Relaxed point defects in Cu2HgSnSe3S (Cm)

Each is one defect in a periodic cell, named by the atoms that it adds and removes. Nearby atoms may have rearranged, and its site needn't be the most stable one. Unless it was free, the lattice is the bulk crystal's, which may come from another functional.

One S vacancy (Cu12Hg6S5Se18Sn6, charge -2), relaxed in r2SCAN:
47
Lattice="-4.0608 -8.1994 5.6756 4.0608 -8.1994 -5.6756 8.2161 -4.0997 5.6737" pbc="T T T"
Sn 2.371 -8.172 -2.976
Se 6.113 -10.116 -1.403
Se 2.026 -10.126 -1.172
Se 2.02 -6.226 -1.173
Cu 4.154 -10.414 -0.02
Cu 8.099 -10.17 -0.013
Cu 4.148 -6.001 -0.019
Cu -0.015 -10.125 0.072
Cu -0.023 -6.325 0.061
Cu 4.181 -14.322 0.16
Hg 0.921 -16.389 1.099
Se 0.105 -12.275 1.246
S 4.015 -12.315 1.231
Se 8.304 -12.263 1.244
Se 4.21 -8.208 1.176
S 8.106 -8.213 1.2
Se 0.139 -4.15 1.222
S -0.045 -8.214 1.262
S 4.05 -4.107 1.261
Se 4.041 -16.408 1.38
Hg 6.143 -12.331 2.72
Sn 6.168 -16.391 2.766
Hg 10.243 -16.189 2.785
Hg 10.166 -8.363 2.776
Hg 2.086 -8.175 2.81
Sn 6.214 -8.199 2.79
Sn 2.136 -12.385 2.868
Sn 2.15 -4.004 2.882
Se 2.04 -14.475 4.28
Se -1.844 -10.247 4.325
Se -1.845 -6.139 4.313
Se 6.172 -14.416 4.437
Se 2.078 -10.308 4.434
Se 6.171 -10.195 4.422
Se 6.204 -6.188 4.447
Se 6.203 -18.379 4.468
Se 2.125 -6.074 4.463
Cu 8.381 -18.187 5.414
Cu 8.373 -6.416 5.402
Cu 4.046 -14.506 5.62
Cu 4.133 -10.129 5.725
Cu 4.169 -6.223 5.818
Cu 0.129 -10.301 5.872
Se 4.213 -12.336 6.822
S 4.087 -8.207 6.93
Sn 6.227 -12.293 8.442
Hg 2.086 -12.25 8.46

One Se vacancy (Cu12Hg6S6Se17Sn6, charge -2), loosely relaxed in r2SCAN:
47
Lattice="-4.0608 -8.1994 5.6756 4.0608 -8.1994 -5.6756 8.2161 -4.0997 5.6737" pbc="T T T"
S 4.072 -8.242 -4.311
Sn 2.102 -8.211 -2.928
Se 6.14 -10.119 -1.406
Se 2.067 -6.221 -1.259
Se 2.086 -10.164 -1.221
Cu 3.947 -13.958 -0.123
Cu 8.147 -10.116 -0.078
Cu 4.213 -10.39 0.026
Cu 0.014 -10.155 0.048
Cu 0.008 -6.292 0.02
Cu 4.209 -6.029 -0.024
Cu -0.063 -1.903 0.113
Cu -0.041 -14.553 0.164
Hg 3.141 -16.444 1.135
Se 0.113 -12.321 1.18
Se 8.241 -12.265 1.173
S -0.06 -8.212 1.225
Se 4.158 -8.203 1.196
S 8.064 -8.207 1.185
Se 0.111 -4.123 1.179
S 4.003 -12.262 1.312
S 4.027 -4.167 1.306
Sn 5.916 -16.384 2.577
Hg 10.167 -8.286 2.684
Hg 2.015 -8.175 2.822
Sn 6.18 -8.179 2.797
Sn 2.064 -12.355 2.893
Hg 6.159 -12.407 2.851
Sn 2.073 -4.019 2.865
Se 2.086 -14.475 4.254
Se -2.13 -10.246 4.343
Se 6.145 -10.188 4.416
Se -2.121 -6.154 4.366
Se 6.134 -6.184 4.428
Se 6.213 -18.299 4.455
Se 6.187 -14.47 4.451
Se 1.998 -10.278 4.505
Se 2.006 -6.077 4.488
Cu 4.062 -14.479 5.631
Cu -0.121 -10.66 5.568
Cu 4.108 -10.126 5.753
Cu 4.095 -6.254 5.763
Se 4.185 -12.328 6.839
S 4.077 -8.192 6.926
Sn 6.213 -12.283 8.438
Hg 6.117 -8.079 8.385
Hg 2.094 -12.165 8.554

One Se vacancy (Cu12Hg6S6Se17Sn6, charge -1, atomic moments summing to 0.8 μB), relaxed in r2SCAN:
47
Lattice="-4.0608 -8.1994 5.6756 4.0608 -8.1994 -5.6756 8.2161 -4.0997 5.6737" pbc="T T T"
S 4.092 -8.218 -4.355
Sn 2.14 -8.203 -2.923
Se 6.14 -10.12 -1.401
Se 2.049 -6.218 -1.261
Se 2.083 -10.17 -1.232
Cu 3.982 -13.934 -0.153
Cu 4.207 -10.387 0.022
Cu 0.017 -10.14 0.031
Cu 8.119 -10.138 -0.03
Cu -0.002 -6.276 0.028
Cu 4.173 -6.021 -0.022
Cu -0.038 -14.513 0.147
Cu -0.062 -1.909 0.114
Hg 3.413 -16.418 1.04
Se 0.086 -12.298 1.187
Se 8.267 -12.283 1.195
S -0.073 -8.204 1.216
Se 4.154 -8.201 1.178
S 8.054 -8.198 1.194
Se 0.089 -4.118 1.189
S 4.012 -12.259 1.302
S 4.014 -4.161 1.299
Sn 5.94 -16.4 2.705
Hg 10.142 -8.286 2.7
Hg 6.169 -12.353 2.844
Hg 2.016 -8.181 2.799
Sn 6.162 -8.184 2.797
Sn 2.068 -12.378 2.868
Sn 2.066 -4.005 2.863
Se 2.061 -14.473 4.261
Se -2.118 -10.232 4.373
Se 6.13 -10.179 4.428
Se -2.104 -6.182 4.386
Se 6.127 -6.199 4.441
Se 6.175 -18.343 4.478
Se 6.164 -14.439 4.457
Se 2.017 -10.301 4.462
Se 2.023 -6.081 4.455
Cu -0.088 -10.682 5.526
Cu 4.041 -14.472 5.634
Cu 4.089 -10.12 5.769
Cu 4.089 -6.266 5.789
Se 4.169 -12.329 6.843
S 3.997 -8.2 6.947
Sn 6.204 -12.302 8.428
Hg 6.095 -8.106 8.405
Hg 2.071 -12.217 8.541

One Hg vacancy (Cu12Hg5S6Se18Sn6, charge -2), relaxed in r2SCAN:
47
Lattice="-4.0608 -8.1994 5.6756 4.0608 -8.1994 -5.6756 8.2161 -4.0997 5.6737" pbc="T T T"
S 4.09 -8.201 -4.394
Sn 2.148 -8.189 -2.984
Se 6.129 -10.117 -1.434
Se 2.065 -10.164 -1.302
Se 2.057 -6.215 -1.303
Cu 4.18 -10.416 -0.06
Cu 8.129 -10.121 -0.094
Cu 4.184 -6 -0.069
Cu 0.026 -10.133 -0.004
Cu 0.025 -6.273 0.02
Cu 0.01 -1.875 0.05
Cu 0.004 -14.525 0.059
Cu 4.1 -14.3 0.082
Se 8.283 -12.274 1.124
Se 4.188 -8.214 1.109
Se 0.12 -12.308 1.151
S 4.007 -12.307 1.191
S -0.063 -8.206 1.203
S 8.123 -8.204 1.177
Se 0.122 -4.096 1.157
S 4.01 -4.1 1.179
Se 4.028 -16.398 1.295
Sn 6.112 -16.391 2.688
Hg 6.123 -12.318 2.7
Sn 6.196 -8.189 2.729
Sn 2.115 -12.381 2.826
Hg 2.069 -8.184 2.758
Sn 2.121 -3.996 2.824
Se 2.078 -14.462 4.244
Se 6.195 -18.362 4.377
Se 6.179 -14.415 4.374
Se 2.051 -10.304 4.398
Se -2.02 -10.187 4.384
Se 6.186 -10.186 4.367
Se -2.017 -6.195 4.398
Se 6.195 -6.197 4.37
Se 2.065 -6.074 4.401
Cu 4.06 -14.484 5.613
Cu 4.132 -10.127 5.668
Cu 4.145 -6.264 5.685
Cu 0.024 -10.293 5.756
Se 4.223 -12.322 6.796
S 4.062 -8.198 6.879
Hg 6.164 -16.398 8.399
Hg 2.039 -12.258 8.392
Sn 6.223 -12.283 8.439
Hg 6.166 -8.181 8.411

One Sn vacancy (Cu12Hg6S6Se18Sn5, charge -4), loosely relaxed in r2SCAN:
47
Lattice="-4.0608 -8.1994 5.6756 4.0608 -8.1994 -5.6756 8.2161 -4.0997 5.6737" pbc="T T T"
S 4.006 -8.221 -4.453
Se 6.141 -10.293 -1.287
Se 2.04 -10.218 -1.286
Se 2.054 -6.205 -1.32
Cu 8.287 -10.16 -0.051
Cu 4.097 -10.412 0.02
Cu 0 -6.246 0.001
Cu 4.109 -6.006 0.018
Cu 4.082 -14.333 0.084
Se 0.122 -12.323 1.118
Se 8.257 -12.313 1.147
Se 4.404 -16.387 1.24
S 4.043 -12.335 1.216
S -0.056 -8.183 1.208
Se 4.189 -8.21 1.167
S 8.094 -8.227 1.158
Se 0.033 -4.088 1.192
S 4.039 -4.069 1.2
Hg 2.259 -16.411 2.567
Sn 10.281 -12.343 2.735
Sn 2.1 -4.066 2.733
Sn 2.114 -12.322 2.759
Hg 2.019 -8.185 2.79
Sn 6.227 -8.193 2.786
Hg 6.169 -12.631 2.902
Se 6.174 -18.101 4.322
Se 6.197 -14.678 4.344
Se 6.166 -10.238 4.334
Se 6.159 -6.142 4.323
Se 2.086 -14.319 4.389
Se 2.069 -10.326 4.398
Se -1.997 -10.178 4.358
Se -2.026 -6.178 4.396
Se 2.068 -6.045 4.394
Cu 8.092 -18.635 5.616
Cu 4.223 -14.494 5.622
Cu 8.127 -14.194 5.631
Cu 4.145 -10.073 5.698
Cu 4.142 -6.316 5.69
Cu 8.213 -6.039 5.653
Cu 0.033 -10.249 5.785
Se 4.204 -12.312 6.787
S 3.854 -8.189 6.841
Hg 5.776 -8.25 8.299
Hg 6.145 -16.36 8.351
Sn 6.197 -12.248 8.415
Hg 2.139 -11.954 8.563

One Sn vacancy (Cu12Hg6S6Se18Sn5, charge -2, atomic moments summing to 1.7 μB), relaxed in r2SCAN:
47
Lattice="-4.0608 -8.1994 5.6756 4.0608 -8.1994 -5.6756 8.2161 -4.0997 5.6737" pbc="T T T"
S 4.007 -8.211 -4.471
Se 6.135 -10.276 -1.305
Se 2.041 -10.221 -1.3
Se 2.048 -6.207 -1.304
Cu 4.098 -10.413 0.018
Cu 8.256 -10.163 -0.05
Cu -0.001 -6.238 0.026
Cu 4.106 -6.005 0.009
Cu 4.069 -14.327 0.098
Se 0.122 -12.303 1.145
Se 8.262 -12.318 1.135
Se 4.175 -8.21 1.15
Se 4.391 -16.393 1.221
S 4.053 -12.328 1.218
S -0.064 -8.196 1.194
S 8.079 -8.215 1.194
Se 0.046 -4.086 1.189
S 4.04 -4.071 1.199
Hg 2.242 -16.405 2.554
Sn 10.287 -12.326 2.741
Sn 2.102 -4.075 2.745
Sn 2.127 -12.319 2.768
Hg 2.023 -8.191 2.77
Sn 6.186 -8.197 2.776
Hg 6.176 -12.622 2.88
Se 6.189 -10.254 4.325
Se 6.176 -6.137 4.316
Se 6.185 -18.142 4.382
Se 6.156 -14.663 4.378
Se 2.074 -14.329 4.374
Se 2.069 -10.317 4.399
Se -2.003 -10.187 4.37
Se -2.011 -6.179 4.393
Se 2.07 -6.068 4.392
Cu 8.142 -18.602 5.643
Cu 8.124 -14.209 5.621
Cu 4.181 -14.461 5.652
Cu 4.176 -10.086 5.663
Cu 4.168 -6.312 5.679
Cu 8.205 -6.039 5.66
Cu 0.016 -10.256 5.768
Se 4.21 -12.295 6.798
S 3.9 -8.205 6.811
Hg 5.817 -8.217 8.295
Hg 6.142 -16.385 8.371
Sn 6.214 -12.268 8.427
Hg 2.092 -11.97 8.53

One Sn vacancy (Cu12Hg6S6Se18Sn5, charge -3, atomic moments summing to 0.8 μB), relaxed in r2SCAN:
47
Lattice="-4.0608 -8.1994 5.6756 4.0608 -8.1994 -5.6756 8.2161 -4.0997 5.6737" pbc="T T T"
S 4.007 -8.223 -4.461
Se 6.13 -10.284 -1.3
Se 2.042 -10.221 -1.291
Se 2.047 -6.205 -1.315
Cu 8.257 -10.161 -0.052
Cu 4.097 -10.426 0.026
Cu -0.004 -6.233 0.018
Cu 4.102 -6.001 0.015
Cu 4.082 -14.36 0.091
Se 0.134 -12.316 1.147
Se 8.259 -12.324 1.127
S 4.049 -12.352 1.216
S -0.065 -8.186 1.198
Se 4.171 -8.213 1.154
S 8.068 -8.22 1.191
Se 0.036 -4.081 1.188
S 4.035 -4.062 1.196
Se 4.422 -16.401 1.263
Hg 2.262 -16.398 2.55
Sn 10.282 -12.336 2.737
Sn 2.097 -4.072 2.736
Sn 2.13 -12.318 2.774
Hg 2.009 -8.187 2.78
Sn 6.185 -8.196 2.783
Hg 6.176 -12.66 2.868
Se 6.181 -10.257 4.316
Se 6.18 -6.124 4.297
Se 6.188 -18.127 4.391
Se 6.17 -14.675 4.399
Se 2.076 -14.325 4.385
Se 2.065 -10.317 4.398
Se -1.997 -10.181 4.356
Se -2.008 -6.181 4.389
Se 2.07 -6.055 4.391
Cu 8.143 -18.621 5.642
Cu 8.132 -14.207 5.638
Cu 4.191 -14.467 5.661
Cu 4.171 -10.057 5.661
Cu 4.173 -6.322 5.651
Cu 8.213 -6.039 5.653
Cu 0.024 -10.24 5.772
Se 4.198 -12.286 6.786
S 3.881 -8.185 6.825
Hg 5.791 -8.237 8.306
Hg 6.142 -16.369 8.358
Sn 6.198 -12.258 8.417
Hg 2.1 -11.933 8.52

One Sn vacancy (Cu12Hg6S6Se18Sn5, charge -1, atomic moments summing to 0.8 μB), loosely relaxed in r2SCAN:
47
Lattice="-4.0608 -8.1994 5.6756 4.0608 -8.1994 -5.6756 8.2161 -4.0997 5.6737" pbc="T T T"
S 4.012 -8.202 -4.481
Se 6.133 -10.276 -1.306
Se 2.039 -10.222 -1.301
Se 2.048 -6.206 -1.302
Cu 4.098 -10.417 0.019
Cu 8.249 -10.164 -0.041
Cu -0.003 -6.234 0.029
Cu 4.105 -5.997 0.009
Cu 4.066 -14.331 0.094
Se 8.263 -12.328 1.127
Se 4.167 -8.208 1.145
Se 4.389 -16.395 1.223
Se 0.126 -12.305 1.154
S 4.06 -12.334 1.222
S -0.061 -8.201 1.181
S 8.076 -8.213 1.209
Se 0.042 -4.082 1.182
S 4.047 -4.066 1.204
Hg 2.241 -16.4 2.562
Sn 10.294 -12.322 2.741
Sn 2.098 -4.075 2.741
Sn 2.13 -12.321 2.774
Hg 2.019 -8.194 2.772
Sn 6.173 -8.202 2.77
Hg 6.179 -12.619 2.878
Se 6.191 -10.258 4.328
Se 6.184 -6.134 4.31
Se 6.174 -18.137 4.394
Se 6.148 -14.673 4.382
Se 2.076 -14.329 4.379
Se 2.069 -10.315 4.401
Se -2.006 -10.187 4.373
Se -2.01 -6.181 4.391
Se 2.072 -6.07 4.392
Cu 8.136 -18.593 5.635
Cu 8.112 -14.219 5.617
Cu 4.183 -14.46 5.656
Cu 4.18 -10.081 5.657
Cu 4.181 -6.319 5.662
Cu 8.199 -6.035 5.663
Cu 0.012 -10.256 5.762
Se 4.209 -12.29 6.797
S 3.915 -8.203 6.81
Hg 5.82 -8.212 8.309
Hg 6.146 -16.389 8.378
Sn 6.224 -12.274 8.424
Hg 2.092 -11.971 8.526

One interstitial S atom (Cu12Hg6S7Se18Sn6, charge -2), loosely relaxed in r2SCAN:
49
Lattice="-4.0608 -8.1994 5.6756 4.0608 -8.1994 -5.6756 8.2161 -4.0997 5.6737" pbc="T T T"
S 4.03 -8.213 -4.448
Se 6.165 -10.324 -1.355
Se 1.948 -10.24 -1.284
Se 2.08 -6.3 -1.231
Cu 4.104 -14.447 -0.127
Cu 4.082 -10.37 -0.138
Cu 8.182 -9.993 -0.112
Cu 0.027 -6.296 0.047
Cu 0.005 -1.93 0.011
Cu -0.001 -14.452 0.064
Cu 4.145 -6.138 0.06
Cu 0.05 -10.334 0.284
S 4.015 -12.384 0.836
Se 8.517 -12.187 0.918
Se 4.203 -8.314 1.146
S -0.075 -8.239 1.23
S 4.081 -4.204 1.222
Se 0.107 -4.121 1.155
Se 0.407 -12.45 1.406
S 8.106 -8.368 1.434
Hg 6.311 -13.366 1.799
Hg 2.168 -16.371 2.632
Sn 6.217 -16.007 2.683
Hg -1.871 -12.423 2.727
Hg 2.019 -8.408 2.701
Sn 2.136 -4.147 2.727
Sn 10.289 -12.347 2.752
Sn 2.651 -12.468 2.922
Sn 6.144 -8.213 2.861
Se 5.756 -12.757 4.317
Se -2.044 -10.283 4.347
Se -2.061 -6.278 4.342
Se 2.125 -6.211 4.266
Se 6.212 -18.097 4.392
Se 2.125 -10.414 4.434
Se 6.184 -10.131 4.433
Se 6.175 -6.152 4.371
Se 2.156 -14.488 4.521
S 6.173 -14.831 5.123
Cu 0.016 -10.569 5.61
Cu 4.142 -10.227 5.721
Cu 4.148 -6.319 5.687
Cu 4.048 -14.636 5.986
Se 0.129 -8.404 6.657
S 4.124 -8.298 6.818
Se 4.056 -12.347 7.006
Sn 6.179 -12.372 8.424
Hg 6.107 -8.253 8.382
Hg 2.007 -12.053 8.687

One interstitial S atom (Cu12Hg6S7Se18Sn6, charge -1, atomic moments summing to 0.7 μB), loosely relaxed in r2SCAN:
49
Lattice="-4.0608 -8.1994 5.6756 4.0608 -8.1994 -5.6756 8.2161 -4.0997 5.6737" pbc="T T T"
S 4.035 -8.222 -4.439
Sn 2.082 -8.242 -2.908
Se 6.171 -10.331 -1.335
Se 1.949 -10.24 -1.285
Se 2.071 -6.294 -1.225
Cu 4.129 -14.422 -0.096
Cu 4.085 -10.358 -0.131
Cu 8.199 -9.98 -0.109
Cu 0.015 -6.312 0.042
Cu 4.147 -6.106 0.038
Cu 0.012 -1.94 0.028
Cu 0.017 -14.475 0.06
Cu 0 -10.344 0.214
S 3.994 -12.36 0.867
Se 8.539 -12.187 0.908
Se 4.204 -8.284 1.133
S -0.088 -8.27 1.202
S 4.072 -4.186 1.224
Se 0.112 -4.136 1.152
Se 0.359 -12.447 1.374
S 8.118 -8.354 1.436
Hg 6.323 -13.321 1.777
Hg 2.128 -16.387 2.67
Sn 6.227 -16.123 2.737
Hg 2.015 -8.4 2.672
Sn 2.131 -4.145 2.738
Hg -1.877 -12.405 2.765
Sn 6.141 -8.214 2.848
Sn 2.558 -12.456 2.895
Hg 6.061 -3.941 2.959
Se 5.732 -12.77 4.257
Se 2.126 -6.217 4.27
Se 6.226 -18.198 4.382
Se 2.123 -10.4 4.421
Se -2.021 -10.263 4.389
Se 6.175 -10.13 4.442
Se -2.034 -6.272 4.357
Se 6.189 -6.177 4.388
Se 2.162 -14.46 4.514
S 6.14 -14.891 5.035
Cu 0.031 -10.529 5.64
Cu 4.145 -10.189 5.717
Cu 4.141 -6.305 5.691
Cu 4.06 -14.617 5.991
Se 0.145 -8.358 6.725
S 4.121 -8.261 6.84
Se 4.105 -12.334 6.989
Sn 6.207 -12.37 8.44
Hg 6.147 -8.252 8.399

One interstitial Se atom (Cu12Hg6S6Se19Sn6, charge -2), loosely relaxed in r2SCAN:
49
Lattice="-4.0608 -8.1994 5.6756 4.0608 -8.1994 -5.6756 8.2161 -4.0997 5.6737" pbc="T T T"
S 3.892 -8.261 -4.496
Hg 6.025 -8.627 -3.113
Se 1.938 -10.2 -1.276
Se 2.042 -6.233 -1.254
Se 5.981 -10.16 -1.019
Cu 4.4 -6.262 -0.396
Cu 8.176 -9.963 0.031
Cu -0.055 -14.463 0.132
Cu 3.887 -10.409 0.104
Cu -0.043 -10.147 0.075
Cu 3.903 -14.426 0.17
Se -0.284 -4.153 1.044
S 3.892 -12.384 1.147
Se 8.28 -12.313 1.056
Se 4.137 -8.165 1.054
Se 0.046 -12.303 1.225
S -0.134 -8.179 1.181
Se 2.31 -4.379 1.23
S 8.136 -8.078 1.254
Hg 2.015 -7.33 2.402
Hg 6.047 -12.354 2.546
Sn 6.127 -8.192 2.706
Hg 5.967 -4.051 2.714
Sn 6.164 -16.41 2.762
Sn 2.087 -12.253 2.822
Sn 10.213 -12.304 2.77
Hg 10.165 -8.187 2.829
Hg -2.013 -4.204 2.894
Sn 3.176 -4.073 3.706
Se 2.345 -14.479 4.035
Se 2.272 -10.024 3.999
Se 6.099 -10.28 4.214
Se 6.192 -14.368 4.34
Se 6.117 -6.244 4.354
Se 6.167 -18.316 4.462
Se -2 -10.181 4.458
Se -2.116 -6.309 4.474
Se 1.95 -6.21 4.732
Cu 0.321 -10.359 5.293
Cu 8.042 -10.407 5.607
Cu 4.083 -10.16 5.588
Cu 4.164 -14.396 5.651
Cu 4.149 -6.51 5.723
Cu 8.148 -6.1 5.673
S 0.542 -12.396 6.225
Se 4.176 -12.279 6.833
Se 0.107 -8.442 6.796
S 4.063 -8.355 6.985
Sn 6.179 -12.332 8.439

One interstitial Se atom (Cu12Hg6S6Se19Sn6, charge -1, atomic moments summing to 0.8 μB), loosely relaxed in r2SCAN:
49
Lattice="-4.0608 -8.1994 5.6756 4.0608 -8.1994 -5.6756 8.2161 -4.0997 5.6737" pbc="T T T"
S 3.918 -8.275 -4.504
Hg 6.046 -8.593 -3.096
Se 1.94 -10.189 -1.267
Se 2.019 -6.253 -1.322
Se 5.975 -10.18 -1.052
Cu 4.325 -6.225 -0.379
Cu 8.155 -9.995 0.02
Cu -0.047 -14.473 0.12
Cu 3.907 -14.374 0.141
Cu 3.897 -10.4 0.1
Se -0.261 -4.154 1.033
Se 8.268 -12.319 1.058
Se 4.138 -8.168 1.079
S 3.927 -12.362 1.166
Se 0.054 -12.302 1.204
S -0.123 -8.179 1.192
S 8.123 -8.109 1.245
Se 2.299 -4.429 1.209
Hg 2.026 -7.531 2.519
Hg 6.069 -12.349 2.593
Sn 10.223 -12.34 2.73
Sn 6.141 -8.191 2.723
Hg 5.992 -4.03 2.711
Sn 6.181 -16.417 2.768
Sn 2.088 -12.26 2.794
Hg 10.173 -8.167 2.789
Hg -2.019 -4.155 2.884
Sn 3.191 -4.08 3.688
Se 2.299 -14.455 4.092
Se 2.263 -10.068 4.054
Se 6.178 -14.379 4.347
Se 6.103 -10.263 4.254
Se -2.006 -10.166 4.42
Se 6.116 -6.233 4.35
Se 6.166 -18.319 4.472
Se -2.112 -6.278 4.461
Se 1.951 -6.201 4.713
Cu 0.278 -10.322 5.319
Cu 8.087 -10.405 5.595
Cu 4.094 -10.17 5.615
Cu 8.165 -6.107 5.643
Cu 4.157 -14.428 5.659
Cu 8.161 -14.234 5.739
Cu 4.146 -6.491 5.718
S 0.494 -12.361 6.215
Se 4.174 -12.297 6.83
Se 0.111 -8.394 6.805
S 4.072 -8.346 6.975
Sn 6.178 -12.295 8.43

One interstitial Hg atom (Cu12Hg7S6Se18Sn6, charge +2), loosely relaxed in r2SCAN:
49
Lattice="-4.0608 -8.1994 5.6756 4.0608 -8.1994 -5.6756 8.2161 -4.0997 5.6737" pbc="T T T"
S 3.873 -8.279 -4.502
Hg 5.955 -8.203 -2.99
Hg 3.184 -11.407 -2.682
Se 6.165 -10.335 -1.353
Se 2.034 -6.155 -1.255
Se 1.895 -9.974 -1.12
Cu 4.123 -10.406 -0.066
Cu 4.195 -14.243 0.047
Cu 8.17 -10.129 0.013
Cu 4.135 -6.081 -0.029
Cu 0.009 -2.026 0.032
Se 0.047 -12.422 1.091
Se 8.189 -12.293 1.127
Se 4.227 -8.24 1.102
Se 0.308 -4.261 1.084
S 4.202 -4.164 1.142
S 3.991 -12.308 1.152
S -0.064 -8.33 1.202
S 8.083 -8.211 1.186
Sn 5.916 -16.379 2.727
Sn 2.059 -12.352 2.705
Hg 6.045 -12.243 2.727
Sn 10.177 -12.175 2.739
Hg 2.102 -8.288 2.685
Hg 10.167 -8.252 2.662
Sn 2.364 -4.171 2.735
Sn 6.187 -8.218 2.769
Se 6.109 -18.394 4.339
Se 6.054 -14.391 4.33
Se 2.069 -14.344 4.327
Se 2.057 -10.372 4.326
Se 2.084 -6.162 4.33
Se -2.016 -10.331 4.404
Se 6.141 -10.197 4.42
Se 6.176 -6.252 4.424
Se -1.958 -6.427 4.451
Cu 8.174 -18.677 5.617
Cu 8.186 -10.558 5.642
Cu 0.058 -10.457 5.639
Cu 4.113 -6.212 5.636
Cu 4.064 -14.514 5.666
Cu 8.001 -14.375 5.723
Cu 4.076 -10.195 5.672
Se -0.048 -8.259 6.715
S 3.753 -8.168 6.717
Se 4.23 -12.346 6.797
Sn 6.24 -12.521 8.406
Hg 5.102 -9.198 8.379
Hg 2.154 -12.37 8.458

One interstitial Sn atom (Cu12Hg6S6Se18Sn7, charge +2), relaxed in r2SCAN:
49
Lattice="-4.0608 -8.1994 5.6756 4.0608 -8.1994 -5.6756 8.2161 -4.0997 5.6737" pbc="T T T"
S 4.062 -8.193 -4.526
Se 1.9 -6.186 -1.528
Se 2.122 -10.167 -1.301
Se 6.183 -9.995 -1.143
Cu 4.011 -14.153 0.042
Cu 8.296 -10.144 0.028
Cu 3.917 -5.96 -0.005
Cu 4.126 -10.297 0.094
Se 0.154 -12.352 1.038
Se 8.32 -12.355 1.043
Se 4.162 -16.323 1.124
S -0.159 -8.476 1.13
S 8.258 -8.167 1.111
S 4.027 -12.236 1.218
Se 4.309 -8.134 1.215
S 3.985 -4.002 1.23
Se 0.17 -3.913 1.25
Sn 1.527 -6.445 1.352
Sn 10.336 -12.375 2.636
Sn 6.182 -16.407 2.726
Hg 2.036 -16.17 2.726
Hg 6.208 -12.32 2.651
Sn 2.097 -12.205 2.735
Sn 6.438 -8.173 2.728
Sn 2.176 -3.7 2.901
Hg 2.977 -8.15 3.529
Se 6.2 -18.403 4.336
Se 6.102 -14.401 4.306
Se 6.034 -10.188 4.302
Se -2.009 -6.199 4.338
Se 1.972 -14.154 4.429
Se -2.022 -10.154 4.357
Se 6.192 -6.196 4.353
Se 1.949 -10.297 4.476
Se 2.012 -5.792 4.499
Cu 8.015 -11.129 5.079
Cu 8.214 -14.389 5.442
Cu 8.232 -18.61 5.618
Cu 4.074 -14.446 5.628
Cu 4.112 -6.368 5.569
Cu 8.223 -5.97 5.589
Cu 4.052 -10.128 5.705
Cu -0.073 -10.275 5.77
Se 4.193 -12.302 6.763
S 4.078 -8.2 6.884
Hg 6.287 -16.153 8.254
Hg 2.083 -12.292 8.365
Sn 6.175 -12.278 8.378
Hg 6.151 -8.185 8.432

One interstitial Sn atom (Cu12Hg6S6Se18Sn7, charge +1, atomic moments summing to 0.7 μB), relaxed in r2SCAN:
49
Lattice="-4.0608 -8.1994 5.6756 4.0608 -8.1994 -5.6756 8.2161 -4.0997 5.6737" pbc="T T T"
S 4.045 -8.191 -4.551
Se 1.937 -6.203 -1.519
Se 2.096 -10.184 -1.333
Se 6.152 -9.836 -1.03
Cu 4.029 -14.157 -0.013
Cu 8.291 -10.123 0.034
Cu 3.94 -5.996 -0.017
Cu 4.075 -10.3 0.069
Se 0.155 -12.352 1.029
Se 8.304 -12.346 1.032
Se 4.16 -16.341 1.107
S -0.129 -8.444 1.141
S 8.278 -8.149 1.147
Se 0.107 -3.984 1.106
S 4.014 -12.247 1.194
S 3.974 -4.04 1.181
Se 4.278 -8.157 1.257
Sn 1.621 -6.421 1.455
Sn 10.326 -12.37 2.626
Hg 6.183 -12.319 2.634
Sn 6.163 -16.408 2.724
Hg 2.028 -16.204 2.697
Sn 2.099 -12.233 2.736
Sn 6.425 -8.174 2.73
Sn 2.11 -3.563 2.899
Hg 3.033 -8.171 3.653
Se 6.176 -18.415 4.317
Se 6.107 -14.394 4.311
Se 6.055 -10.204 4.303
Se -2.02 -6.198 4.337
Se 6.177 -6.184 4.344
Se 1.986 -14.19 4.411
Se -2.015 -10.146 4.361
Se 1.985 -10.364 4.492
Se 2.019 -5.783 4.452
Cu 8.061 -11.037 5.147
Cu 8.211 -14.366 5.464
Cu 8.204 -18.602 5.597
Cu 4.077 -14.443 5.633
Cu 4.103 -6.366 5.588
Cu 8.215 -5.976 5.568
Cu -0.057 -10.302 5.74
Cu 4.092 -10.14 5.745
Se 4.194 -12.313 6.795
S 4.075 -8.2 6.913
Hg 6.311 -16.18 8.289
Hg 1.995 -12.305 8.319
Sn 6.197 -12.278 8.379
Hg 6.227 -8.211 8.382

Se in place of one Hg atom (Cu12Hg5S6Se19Sn6, charge +2), loosely relaxed in r2SCAN:
48
Lattice="-4.0608 -8.1994 5.6756 4.0608 -8.1994 -5.6756 8.2161 -4.0997 5.6737" pbc="T T T"
S 3.888 -8.185 -4.59
Se 5.381 -8.208 -2.64
Se 2.065 -10.197 -1.284
Se 2.07 -6.19 -1.272
Se 6.166 -10.287 -1.244
Cu 4.102 -10.396 0.026
Cu 8.281 -10.108 -0.001
Cu 0.024 -6.269 0.006
Cu 0.036 -1.94 -0.02
Cu 4.131 -14.325 0.052
Cu 4.077 -5.981 0.078
Se 0.099 -12.304 1.119
Se 8.249 -12.285 1.116
Se 4.19 -8.203 1.143
Se 0.109 -4.091 1.143
S 4.064 -12.356 1.17
S -0.034 -8.208 1.178
S 8.156 -8.188 1.195
S 4.072 -4.048 1.22
Sn 6.209 -16.395 2.66
Sn 2.133 -12.318 2.712
Sn 6.218 -8.194 2.738
Sn 2.135 -4.074 2.746
Hg 6.129 -12.289 2.752
Sn 10.253 -12.287 2.763
Hg 2.034 -8.176 2.766
Se 6.219 -18.372 4.343
Se 6.188 -14.429 4.347
Se 2.051 -14.299 4.429
Se 2.096 -10.331 4.365
Se -1.986 -10.181 4.368
Se 6.196 -10.178 4.379
Se -1.962 -6.233 4.366
Se 6.193 -6.197 4.368
Se 2.095 -6.065 4.383
Cu 8.254 -18.544 5.612
Cu 4.161 -14.478 5.648
Cu 8.207 -14.23 5.641
Cu 4.132 -10.094 5.636
Cu 0.068 -10.348 5.66
Cu 4.156 -6.26 5.659
Se 4.22 -12.295 6.76
Se 0.123 -8.241 6.841
S 4.133 -8.186 6.855
Hg 6.188 -16.399 8.417
Hg 2.128 -12.299 8.409
Sn 6.235 -12.303 8.381
Hg 6.173 -8.207 8.425
